Relaxed structures: Pm-3m LaSn3(110) on I4mm BaSrTi2O6(100) [perovskite (110)]

3 cells of LaSn3(110) on 2 of BaSrTi2O6(100), with [1-11] along [001]; the film is strained by −4.3% and −4.8% in the plane and +5.7% along its normal. The learned potential PET-MAD placed the film on the substrate, for up to three pairs of terminations. DFT then relaxed up to 6 Å on each side of the interface, with the rest of the substrate held and the rest of the film rigid, and the same atoms of each slab alone.

The interface (14 Ba, 12 La, 84 O, 36 Sn, 14 Sr and 28 Ti atoms), relaxed in r2SCAN+rVV10:
188
Lattice="0 7.928 0 -11.1542 0 0 0 0 48" pbc="T T F"
O -9.947 2.054 7.412
O -4.37 2.054 7.412
O -6.817 5.779 7.411
O -1.24 5.779 7.411
Ba -5.58 7.88 8.334
Ba -0.003 7.88 8.334
O -8.384 7.865 8.456
O -2.807 7.865 8.456
Ti -8.642 1.963 8.572
Ti -3.065 1.963 8.572
O -8.35 3.895 8.571
Sr -5.607 3.917 8.583
O -2.773 3.895 8.571
Sr -0.029 3.917 8.583
Ti -8.114 5.895 8.58
Ti -2.537 5.895 8.58
O -6.813 1.905 9.787
O -1.236 1.905 9.787
O -9.941 5.858 9.766
O -4.364 5.858 9.766
O -9.657 1.866 10.061
O -4.08 1.866 10.061
O -7.092 5.955 10.067
O -1.515 5.955 10.067
Ti -5.639 1.982 11.296
Ti -0.062 1.982 11.296
Ba -8.38 3.931 11.338
O -5.588 3.871 11.293
Ba -2.803 3.931 11.338
O -0.011 3.871 11.293
Ti -11.102 5.98 11.294
Ti -5.525 5.98 11.294
O -11.138 7.843 11.304
O -5.561 7.843 11.304
Sr -8.358 7.917 11.329
Sr -2.781 7.917 11.329
O -9.756 1.908 12.699
O -6.975 1.908 12.699
O -4.179 1.908 12.699
O -1.398 1.908 12.699
O -9.764 5.872 12.707
O -6.968 5.872 12.707
O -4.186 5.872 12.707
O -1.391 5.872 12.707
Ti -8.366 1.984 14.097
Ti -2.788 1.984 14.097
O -8.366 3.88 14.097
O -2.788 3.88 14.097
Sr -5.577 3.954 14.097
Sr 0 3.954 14.097
Ti -8.366 5.948 14.097
Ti -2.788 5.948 14.097
O -8.366 7.844 14.097
O -2.788 7.844 14.097
Ba -5.577 7.895 14.097
Ba 0 7.895 14.097
O -9.756 1.908 15.495
O -6.975 1.908 15.495
O -4.179 1.908 15.495
O -1.398 1.908 15.495
O -9.764 5.872 15.488
O -6.968 5.872 15.488
O -4.186 5.872 15.488
O -1.391 5.872 15.488
Ti -5.577 1.984 16.886
Ti 0 1.984 16.886
Ba -8.366 3.931 16.886
O -5.577 3.88 16.886
Ba -2.788 3.931 16.886
O 0 3.88 16.886
Ti -5.577 5.948 16.886
Ti 0 5.948 16.886
O -5.577 7.844 16.886
O 0 7.844 16.886
Sr -8.366 7.918 16.886
Sr -2.788 7.918 16.886
O -9.756 1.908 18.276
O -6.975 1.908 18.276
O -4.179 1.908 18.276
O -1.398 1.908 18.276
O -9.764 5.872 18.284
O -6.968 5.872 18.284
O -4.186 5.872 18.284
O -1.391 5.872 18.284
Ti -8.366 1.984 19.674
Ti -2.788 1.984 19.674
O -8.366 3.88 19.674
O -2.788 3.88 19.674
Sr -5.577 3.954 19.674
Sr 0 3.954 19.674
Ti -8.366 5.948 19.674
Ti -2.788 5.948 19.674
O -8.366 7.844 19.674
O -2.788 7.844 19.674
Ba -5.577 7.895 19.674
Ba 0 7.895 19.674
O -9.722 1.896 21.131
O -6.968 1.916 21.131
O -1.349 1.937 21.064
O -9.788 5.882 21.102
O -4.226 5.89 21.058
O -4.15 1.893 21.155
O -7.011 5.916 21.154
O -1.426 5.902 21.163
Ti -11.148 1.918 22.387
Ba -8.347 3.896 22.443
Ba -2.786 3.91 22.435
Ti -5.577 5.908 22.412
Ti -0.022 5.911 22.444
Sr -8.335 7.915 22.427
Sr -2.792 7.903 22.427
Ti -5.572 1.915 22.492
O -11.114 3.899 22.529
O -5.566 3.927 22.48
O -5.593 7.879 22.54
O -0.008 7.871 22.529
O -4.052 5.955 23.747
O -1.424 1.931 23.788
O -9.657 5.958 23.873
O -9.774 1.89 23.999
O -6.957 1.961 23.99
O -4.225 1.98 24.013
O -6.814 5.847 24.059
O -1.261 5.838 24.088
Sr -5.556 3.9 25.055
Ti -8.4 5.851 25.139
Ti -2.593 1.929 25.166
Sr -0.015 3.889 25.15
Ti -2.932 5.864 25.172
O -2.765 7.92 25.243
Ti -8.458 1.954 25.266
O -2.786 3.939 25.284
Ba -5.471 7.903 25.324
O -8.345 3.911 25.351
Ba -0.008 7.846 25.353
O -8.09 7.864 25.416
O -1.26 2.109 26.446
O -4.378 5.729 26.4
O -9.429 6.098 26.705
O -9.515 1.631 26.82
La -8.337 7.842 27.958
Sn -5.993 2.205 28.277
La -0.31 2.14 28.51
Sn -9.791 4.841 28.493
La -4.078 4.865 28.465
Sn -1.988 7.257 28.484
Sn -7.075 4.853 29.841
Sn -3.317 1.979 29.904
Sn -5.237 7.546 29.894
Sn -10.662 7.329 30.196
Sn -8.713 2.225 30.316
Sn -1.333 4.802 30.277
Sn -7.725 7.444 31.805
La -5.943 2.223 31.983
Sn -0.368 2.173 32.049
Sn -4.124 4.85 31.958
La -2.282 7.496 31.998
La -9.662 4.86 32.114
Sn -8.747 2.222 33.735
Sn -3.17 2.222 33.735
Sn -6.888 4.864 33.735
Sn -1.311 4.864 33.735
Sn -10.606 7.507 33.735
Sn -5.029 7.507 33.735
Sn -5.958 2.222 35.522
La -0.381 2.222 35.522
Sn -9.677 4.864 35.522
La -4.099 4.864 35.522
La -7.817 7.507 35.522
Sn -2.24 7.507 35.522
Sn -8.742 2.228 37.217
Sn -3.174 2.216 37.214
Sn -6.892 4.859 37.214
Sn -1.306 4.871 37.217
Sn -10.61 7.502 37.214
Sn -5.024 7.514 37.217
La -5.965 2.221 38.895
La -9.683 4.864 38.895
La -2.247 7.506 38.895
Sn -0.383 2.219 39.11
Sn -4.101 4.861 39.11
Sn -7.819 7.504 39.11
Sn -3.072 2.363 40.648
Sn -6.79 5.005 40.648
Sn -10.509 7.648 40.648
Sn -8.849 2.082 40.666
Sn -1.413 4.725 40.666
Sn -5.131 7.367 40.666

The strained slab of Pm-3m LaSn3(110) alone (12 La and 36 Sn atoms), relaxed in r2SCAN+rVV10:
48
Lattice="0 7.928 0 -11.1542 0 0 0 0 25.6" pbc="T T F"
Sn -5.928 2.335 6.637
Sn -9.646 4.978 6.637
Sn -2.21 7.62 6.636
La -0.35 2.334 6.915
La -4.068 4.977 6.914
La -7.786 7.62 6.915
Sn -3.205 2.235 8.346
Sn -6.923 4.878 8.346
Sn -10.641 7.521 8.346
Sn -8.651 2.43 8.353
Sn -1.215 5.072 8.353
Sn -4.933 7.715 8.353
La -5.923 2.339 10.264
Sn -0.348 2.339 10.252
La -9.641 4.982 10.264
Sn -4.066 4.982 10.252
Sn -7.784 7.625 10.252
La -2.205 7.624 10.264
Sn -8.711 2.34 11.977
Sn -3.134 2.34 11.977
Sn -6.852 4.982 11.977
Sn -1.275 4.982 11.977
Sn -10.57 7.625 11.977
Sn -4.993 7.625 11.977
Sn -5.923 2.34 13.764
La -0.346 2.34 13.764
Sn -9.641 4.982 13.764
La -4.064 4.982 13.764
La -7.782 7.625 13.764
Sn -2.205 7.625 13.764
Sn -8.706 2.346 15.459
Sn -3.138 2.334 15.456
Sn -6.856 4.977 15.456
Sn -1.27 4.989 15.459
Sn -10.574 7.62 15.456
Sn -4.988 7.632 15.459
La -5.929 2.339 17.137
La -9.647 4.982 17.137
La -2.211 7.624 17.137
Sn -0.348 2.337 17.352
Sn -4.066 4.979 17.352
Sn -7.784 7.622 17.352
Sn -8.814 2.2 18.908
Sn -3.037 2.481 18.89
Sn -1.378 4.843 18.908
Sn -6.755 5.123 18.89
Sn -5.096 7.485 18.908
Sn -10.473 7.766 18.89

The interface (14 Ba, 12 La, 84 O, 36 Sn, 14 Sr and 28 Ti atoms), relaxed in r2SCAN+rVV10:
188
Lattice="0 7.928 0 -11.1542 0 0 0 0 48" pbc="T T F"
O -9.947 2.054 7.142
O -4.37 2.054 7.142
O -6.817 5.779 7.141
O -1.24 5.779 7.141
Ba -5.58 7.88 8.064
Ba -0.003 7.88 8.064
O -8.384 7.865 8.187
O -2.807 7.865 8.187
Ti -8.642 1.963 8.302
Ti -3.065 1.963 8.302
O -8.35 3.895 8.301
Sr -5.607 3.917 8.313
O -2.773 3.895 8.301
Sr -0.029 3.917 8.313
Ti -8.114 5.895 8.31
Ti -2.537 5.895 8.31
O -6.813 1.905 9.517
O -1.236 1.905 9.517
O -9.941 5.858 9.496
O -4.364 5.858 9.496
O -9.657 1.866 9.791
O -4.08 1.866 9.791
O -7.092 5.955 9.797
O -1.515 5.955 9.797
Ti -5.639 1.982 11.027
Ti -0.062 1.982 11.027
O -5.588 3.871 11.023
O -0.011 3.871 11.023
Ti -11.102 5.98 11.024
Ti -5.525 5.98 11.024
O -11.138 7.843 11.034
O -5.561 7.843 11.034
Ba -8.38 3.931 11.068
Ba -2.803 3.931 11.068
Sr -8.358 7.917 11.059
Sr -2.781 7.917 11.059
O -9.756 1.908 12.43
O -6.975 1.908 12.43
O -4.179 1.908 12.43
O -1.398 1.908 12.43
O -9.764 5.872 12.437
O -6.968 5.872 12.437
O -4.186 5.872 12.437
O -1.391 5.872 12.437
Ti -8.366 1.984 13.827
Ti -2.788 1.984 13.827
O -8.366 3.88 13.827
O -2.788 3.88 13.827
Sr -5.577 3.954 13.827
Sr 0 3.954 13.827
Ti -8.366 5.948 13.827
Ti -2.788 5.948 13.827
O -8.366 7.844 13.827
O -2.788 7.844 13.827
Ba -5.577 7.895 13.827
Ba 0 7.895 13.827
O -9.756 1.908 15.225
O -6.975 1.908 15.225
O -4.179 1.908 15.225
O -1.398 1.908 15.225
O -9.764 5.872 15.218
O -6.968 5.872 15.218
O -4.186 5.872 15.218
O -1.391 5.872 15.218
Ti -5.577 1.984 16.616
Ti 0 1.984 16.616
Ba -8.366 3.931 16.616
O -5.577 3.88 16.616
Ba -2.788 3.931 16.616
O 0 3.88 16.616
Ti -5.577 5.948 16.616
Ti 0 5.948 16.616
O -5.577 7.844 16.616
O 0 7.844 16.616
Sr -8.366 7.918 16.616
Sr -2.788 7.918 16.616
O -9.756 1.908 18.007
O -6.975 1.908 18.007
O -4.179 1.908 18.007
O -1.398 1.908 18.007
O -9.764 5.872 18.014
O -6.968 5.872 18.014
O -4.186 5.872 18.014
O -1.391 5.872 18.014
Ti -8.366 1.984 19.404
Ti -2.788 1.984 19.404
O -8.366 3.88 19.404
O -2.788 3.88 19.404
Sr -5.577 3.954 19.404
Sr 0 3.954 19.404
Ti -8.366 5.948 19.404
Ti -2.788 5.948 19.404
O -8.366 7.844 19.404
O -2.788 7.844 19.404
Ba -5.577 7.895 19.404
Ba 0 7.895 19.404
O -6.958 1.902 20.805
O -4.168 1.904 20.85
O -9.782 5.902 20.806
O -9.745 1.883 20.865
O -1.412 1.907 20.87
O -6.979 5.919 20.861
O -4.171 5.889 20.864
O -1.409 5.888 20.851
Sr -2.791 7.869 22.042
Ti -5.614 1.946 22.126
Ti -11.118 5.907 22.135
Ti -11.1 1.922 22.212
O -11.13 3.903 22.195
Ba -8.363 3.927 22.179
O -5.604 3.892 22.189
Ba -2.787 3.916 22.166
Ti -5.616 5.935 22.215
Sr -8.365 7.901 22.23
O -5.514 7.867 22.275
O -0.07 7.859 22.283
O -7.001 1.854 23.548
O -9.738 5.913 23.558
O -9.781 1.895 23.683
O -4.273 2.064 23.718
O -1.309 5.756 23.741
O -6.952 5.892 23.685
O -1.331 2.056 23.793
O -4.241 5.789 23.778
O -2.809 7.889 24.574
Ti -2.856 1.83 24.818
Sr -11.029 3.909 24.809
Sr -5.66 3.932 24.793
O -8.364 3.869 24.905
Ti -2.708 5.916 24.875
Ti -8.216 2.028 25.002
Ti -8.489 5.958 24.996
O -8.367 7.825 25.031
Ba -5.602 7.914 25.047
Ba -11.141 7.828 25.056
O -2.821 3.926 25.256
O -6.696 2.108 26.231
O -9.98 5.696 26.249
O -2.154 6.346 26.597
O -3.294 1.577 26.652
Sn -2.855 3.669 27.466
Sn -6.925 5.749 27.516
Sn -9.724 1.928 27.566
La -2.701 7.817 28.278
La -6.55 2.577 28.427
La -10.062 5.206 28.431
Sn -8.266 7.827 29.117
Sn -0.827 2.504 29.209
Sn -4.639 5.317 29.166
Sn -5.431 0.03 30.614
Sn -3.722 2.508 30.707
Sn -1.7 5.266 30.668
Sn -11.116 7.763 30.66
Sn -9.142 2.636 30.801
Sn -7.399 5.118 30.854
Sn -2.725 7.858 32.3
Sn -6.383 2.533 32.444
Sn -10.188 5.234 32.451
La -0.845 2.553 32.62
La -4.539 5.191 32.615
La -8.278 7.835 32.564
Sn -9.205 2.537 34.324
Sn -3.628 2.537 34.324
Sn -7.346 5.18 34.324
Sn -1.769 5.18 34.324
Sn -11.064 7.822 34.324
Sn -5.487 7.822 34.324
Sn -0.848 2.524 36.017
La -6.407 2.555 36.036
La -10.125 5.197 36.036
Sn -4.566 5.167 36.017
Sn -8.284 7.81 36.017
La -2.689 7.84 36.036
Sn -9.309 2.383 37.647
Sn -1.873 5.026 37.647
Sn -5.591 7.669 37.647
Sn -3.86 2.208 38.051
Sn -7.578 4.851 38.051
Sn -0.142 7.493 38.051
La -0.918 2.417 39.365
La -4.636 5.059 39.365
La -8.354 7.702 39.365
Sn -6.574 2.365 39.987
Sn -10.293 5.008 39.987
Sn -2.856 7.65 39.987
Sn -3.791 2.326 41.056
Sn -7.509 4.969 41.056
Sn -0.073 7.611 41.056

The strained slab of Pm-3m LaSn3(110) alone (12 La and 36 Sn atoms), relaxed in r2SCAN+rVV10:
48
Lattice="0 7.928 0 -11.1542 0 0 0 0 26.88" pbc="T T F"
Sn -9.371 2.27 6.69
Sn -1.935 4.913 6.689
Sn -5.652 7.556 6.689
Sn -0.999 2.3 7.563
Sn -4.718 4.943 7.561
Sn -8.434 7.585 7.563
La -6.519 2.399 8.373
La -10.237 5.042 8.373
La -2.801 7.684 8.373
Sn -9.446 2.219 9.74
Sn -2.01 4.861 9.739
Sn -5.729 7.504 9.739
Sn -3.769 2.364 10.122
Sn -7.488 5.007 10.122
Sn -0.051 7.65 10.122
Sn -6.479 2.484 11.702
La -0.872 2.523 11.747
Sn -10.197 5.127 11.702
La -4.591 5.166 11.747
La -8.309 7.808 11.747
Sn -2.761 7.77 11.702
Sn -9.247 2.502 13.442
Sn -3.67 2.502 13.442
Sn -7.388 5.145 13.442
Sn -1.81 5.145 13.442
Sn -11.106 7.788 13.442
Sn -5.529 7.788 13.442
Sn -0.889 2.49 15.135
Sn -4.607 5.132 15.135
Sn -8.325 7.775 15.135
La -6.448 2.52 15.155
La -10.166 5.163 15.155
La -2.73 7.805 15.155
Sn -9.35 2.349 16.765
Sn -1.914 4.991 16.765
Sn -5.632 7.634 16.765
Sn -3.901 2.173 17.17
Sn -7.62 4.816 17.17
Sn -0.183 7.459 17.17
La -0.96 2.382 18.483
La -4.678 5.025 18.483
La -8.396 7.668 18.483
Sn -6.616 2.33 19.105
Sn -10.334 4.973 19.105
Sn -2.898 7.616 19.105
Sn -3.832 2.291 20.175
Sn -7.55 4.934 20.175
Sn -0.114 7.577 20.175

The interface (14 Ba, 12 La, 84 O, 36 Sn, 14 Sr and 28 Ti atoms), relaxed in r2SCAN+rVV10:
188
Lattice="0 7.928 0 -11.1542 0 0 0 0 48" pbc="T T F"
O -9.947 2.054 7.452
O -4.37 2.054 7.452
O -6.817 5.779 7.451
O -1.24 5.779 7.451
Ba -5.58 7.88 8.374
Ba -0.003 7.88 8.374
O -8.384 7.865 8.497
O -2.807 7.865 8.497
Ti -8.642 1.963 8.612
Ti -3.065 1.963 8.612
O -8.35 3.895 8.611
Sr -5.607 3.917 8.623
O -2.773 3.895 8.611
Sr -0.029 3.917 8.623
Ti -8.114 5.895 8.62
Ti -2.537 5.895 8.62
O -6.813 1.905 9.827
O -1.236 1.905 9.827
O -9.941 5.858 9.806
O -4.364 5.858 9.806
O -9.657 1.866 10.101
O -4.08 1.866 10.101
O -7.092 5.955 10.107
O -1.515 5.955 10.107
Ti -5.639 1.982 11.337
Ti -0.062 1.982 11.337
O -5.588 3.871 11.333
O -0.011 3.871 11.333
Ti -11.102 5.98 11.334
Ti -5.525 5.98 11.334
O -11.138 7.843 11.345
O -5.561 7.843 11.345
Ba -8.38 3.931 11.378
Ba -2.803 3.931 11.378
Sr -8.358 7.917 11.369
Sr -2.781 7.917 11.369
O -9.756 1.908 12.739
O -6.975 1.908 12.739
O -4.179 1.908 12.739
O -1.398 1.908 12.739
O -9.764 5.872 12.747
O -6.968 5.872 12.747
O -4.186 5.872 12.747
O -1.391 5.872 12.747
Ti -8.366 1.984 14.137
Ti -2.788 1.984 14.137
O -8.366 3.88 14.137
O -2.788 3.88 14.137
Sr -5.577 3.954 14.137
Sr 0 3.954 14.137
Ti -8.366 5.948 14.137
Ti -2.788 5.948 14.137
O -8.366 7.844 14.137
O -2.788 7.844 14.137
Ba -5.577 7.895 14.137
Ba 0 7.895 14.137
O -9.756 1.908 15.535
O -6.975 1.908 15.535
O -4.179 1.908 15.535
O -1.398 1.908 15.535
O -9.764 5.872 15.528
O -6.968 5.872 15.528
O -4.186 5.872 15.528
O -1.391 5.872 15.528
Ti -5.577 1.984 16.926
Ti 0 1.984 16.926
Ba -8.366 3.931 16.926
O -5.577 3.88 16.926
Ba -2.788 3.931 16.926
O 0 3.88 16.926
Ti -5.577 5.948 16.926
Ti 0 5.948 16.926
O -5.577 7.844 16.926
O 0 7.844 16.926
Sr -8.366 7.918 16.926
Sr -2.788 7.918 16.926
O -9.756 1.908 18.317
O -6.975 1.908 18.317
O -4.179 1.908 18.317
O -1.398 1.908 18.317
O -9.764 5.872 18.324
O -6.968 5.872 18.324
O -4.186 5.872 18.324
O -1.391 5.872 18.324
Ti -8.366 1.984 19.714
Ti -2.788 1.984 19.714
O -8.366 3.88 19.714
O -2.788 3.88 19.714
Sr -5.577 3.954 19.714
Sr 0 3.954 19.714
Ti -8.366 5.948 19.714
Ti -2.788 5.948 19.714
O -8.366 7.844 19.714
O -2.788 7.844 19.714
Ba -5.577 7.895 19.714
Ba 0 7.895 19.714
O -6.946 1.904 21.133
O -1.359 1.907 21.091
O -9.795 5.865 21.083
O -4.21 5.878 21.106
O -9.717 1.887 21.177
O -4.138 1.885 21.196
O -7.006 5.902 21.178
O -1.421 5.899 21.165
Ba -2.791 3.943 22.45
Ti -11.129 1.97 22.455
Ti -5.551 1.976 22.5
Ba -8.351 3.921 22.491
O -5.578 3.871 22.519
O -0.006 3.869 22.485
Ti -11.148 5.947 22.481
Ti -5.638 5.965 22.519
O -11.137 7.845 22.544
Sr -8.364 7.886 22.517
Sr -2.8 7.896 22.452
O -5.569 7.849 22.571
O -1.485 1.896 23.779
O -9.675 5.829 23.774
O -4.133 5.863 23.849
O -7.012 1.884 23.897
O -6.842 5.844 24.046
O -1.257 5.843 24.049
O -9.888 1.949 24.067
O -4.331 1.952 24.091
Ti -2.672 2.024 25.148
Ti -2.88 5.951 25.148
Ti -8.257 2.006 25.21
O -2.747 3.893 25.219
Sr -0.024 3.887 25.178
O -8.435 7.787 25.181
O -2.8 7.835 25.173
O -8.322 3.869 25.291
Sr -5.548 3.989 25.268
Ti -8.565 5.915 25.273
Ba -0.008 7.909 25.352
Ba -5.589 7.882 25.488
O -9.983 5.787 26.425
O -1.422 1.881 26.509
O -4.02 5.816 26.625
O -7.276 1.687 26.73
Sn -2.209 0.79 28.143
Sn -0.197 5.584 28.142
Sn -8.2 0.43 28.25
Sn -6.923 5.698 28.16
Sn -4.493 2.46 28.378
Sn -10.182 2.944 28.521
La -3.551 5.641 28.771
Sn -5.541 0.08 29.923
Sn -1.797 3.024 30.066
Sn -9.128 5.542 30.08
La -7.162 2.964 30.22
La -10.966 0.289 30.305
Sn -2.722 0.113 31.733
Sn -1.008 5.563 31.742
Sn -10.032 2.967 31.81
Sn -4.386 3.051 31.798
Sn -8.176 0.308 31.927
Sn -6.132 5.525 31.894
Sn -10.983 0.267 33.593
La -5.406 0.267 33.593
Sn -7.265 2.91 33.593
La -1.688 2.91 33.593
La -9.124 5.552 33.593
Sn -3.547 5.552 33.593
Sn -8.194 0.267 35.38
Sn -2.617 0.267 35.38
Sn -10.053 2.91 35.38
Sn -4.476 2.91 35.38
Sn -6.335 5.552 35.38
Sn -0.758 5.552 35.38
La -10.98 0.267 37.049
Sn -5.407 0.263 37.044
La -7.262 2.909 37.049
Sn -1.689 2.906 37.044
Sn -9.125 5.548 37.044
La -3.543 5.552 37.049
Sn -2.523 0.141 38.992
Sn -8.278 0.385 38.984
Sn -9.959 2.783 38.992
Sn -4.56 3.028 38.984
Sn -6.241 5.426 38.992
Sn -0.842 5.671 38.984
La -5.399 0.266 40.319
La -1.681 2.909 40.319
La -9.117 5.552 40.319
Sn -10.985 0.26 40.671
Sn -7.267 2.903 40.671
Sn -3.549 5.545 40.671

The strained slab of Pm-3m LaSn3(110) alone (12 La and 36 Sn atoms), relaxed in r2SCAN+rVV10:
48
Lattice="0 7.928 0 -11.1542 0 0 0 0 25.6" pbc="T T F"
Sn -8.07 0.145 6.688
Sn -2.714 0.359 6.682
Sn -4.351 2.785 6.688
Sn -10.149 3.004 6.682
Sn -0.633 5.429 6.689
Sn -6.431 5.647 6.681
Sn -5.391 0.251 8.183
Sn -1.673 2.894 8.181
Sn -9.108 5.537 8.181
La -10.966 0.252 8.514
La -7.248 2.895 8.514
La -3.53 5.536 8.514
Sn -2.597 0.246 10.117
Sn -8.183 0.26 10.119
Sn -10.033 2.889 10.117
Sn -4.465 2.902 10.119
Sn -6.315 5.531 10.117
Sn -0.747 5.545 10.118
Sn -10.968 0.253 11.838
La -5.391 0.253 11.838
Sn -7.25 2.895 11.838
La -1.673 2.895 11.838
La -9.109 5.538 11.838
Sn -3.532 5.538 11.838
Sn -8.18 0.253 13.625
Sn -2.603 0.253 13.625
Sn -10.039 2.895 13.625
Sn -4.462 2.895 13.625
Sn -6.321 5.538 13.625
Sn -0.744 5.538 13.625
Sn -5.393 0.248 15.289
La -10.965 0.252 15.294
La -7.247 2.895 15.294
Sn -1.674 2.891 15.289
Sn -9.111 5.534 15.289
La -3.529 5.537 15.294
Sn -2.508 0.126 17.237
Sn -8.263 0.371 17.229
Sn -9.944 2.769 17.237
Sn -4.545 3.013 17.229
Sn -6.226 5.411 17.237
Sn -0.827 5.656 17.229
La -5.385 0.252 18.564
La -1.667 2.894 18.564
La -9.103 5.537 18.564
Sn -10.97 0.246 18.917
Sn -7.252 2.888 18.917
Sn -3.534 5.531 18.917
